Monoclinic Ac2Lu2Te3S3 from first principles

This crystal was modelled from AcLuSe3 (Cmcm; itself a constructed crystal) by replacing Se by S, then replacing 50% of the S by Te in an ordered pattern.

How was it computed?
HSE06: hybrid DFT (our DFT code), gave the structure
r2SCAN: meta-GGA DFT (our DFT code), relaxed for itself

Computing times, on virtual CPUs of a shared AMD EPYC server
Method | k-points | One run
HSE06 (our DFT code) | 7×7×3 | 86 s on 16 CPUs
HSE06 (VASP) | 4×4×2 | not given
r2SCAN (our DFT code) | 7×7×3 | 3 min on 2 CPUs
r2SCAN+D3(BJ)-ATM (our DFT code) | 7×7×3 | 89 s on 2 CPUs
TASK (VASP) | 7×7×3 | not given
One run is the wall time to compute the 10-atom cell from scratch, at fixed geometry with those k-points, plus any analysis of its bands, orbitals and charges, which differs between methods. Semilocal runs correct the energies, forces and stresses of HSE06 (VASP) for a coarse k-mesh, and a single run's time leaves them out.

Spin-orbit coupling is left out of the properties listed below, though the crystal holds Ac and Te. The formation energy's elemental references include the S8 molecule.

Where are the atoms?
The crystal is monoclinic (Cm). Its primitive cell in extended XYZ format, in Å:
10
Lattice="2.0911 -6.7144 0.1068 2.0911 6.7144 -0.1068 0 -0.165 10.5187" pbc="T T T"
Te 2.091 5.695 2.499
Te 2.091 -1.986 5.929
Te 2.091 1.925 0.535
S 2.091 -5.728 7.992
S 2.091 1.762 4.78
S 2.091 -1.913 9.63
Lu 2.091 6.391 10.134
Lu 2.091 -6.593 5.51
Ac 2.091 -3.553 2.95
Ac 2.091 3.092 7.894

What does the calculation predict?
Method | Band gap (eV) | Formation energy (eV/atom) | Volume per atom (Å³)
HSE06 | 1.00 | −2.022 | 29.53
r2SCAN | 0.69 | −2.081 | 29.61

In HSE06 the gap is indirect; the valence edge is mainly Te p; the conduction edge is mainly Ac d and Lu d. PBEsol in our DFT code disagrees on the band gap, giving 0.16 eV. All-electron PBEsol in the program FLEUR disagrees on the band gap, giving 0.30 eV. The hybrid DSH+SOC in our DFT code has no result, as it needs a permittivity, and no sound one was reached.

What is known of its stability?
At 0 K, PBEsol in our DFT code finds no imaginary vibration at the zone centre. Its HSE06 energy of mixing from AcLuS3 and AcLuTe3 in the Cmcm structure is +44 meV/atom.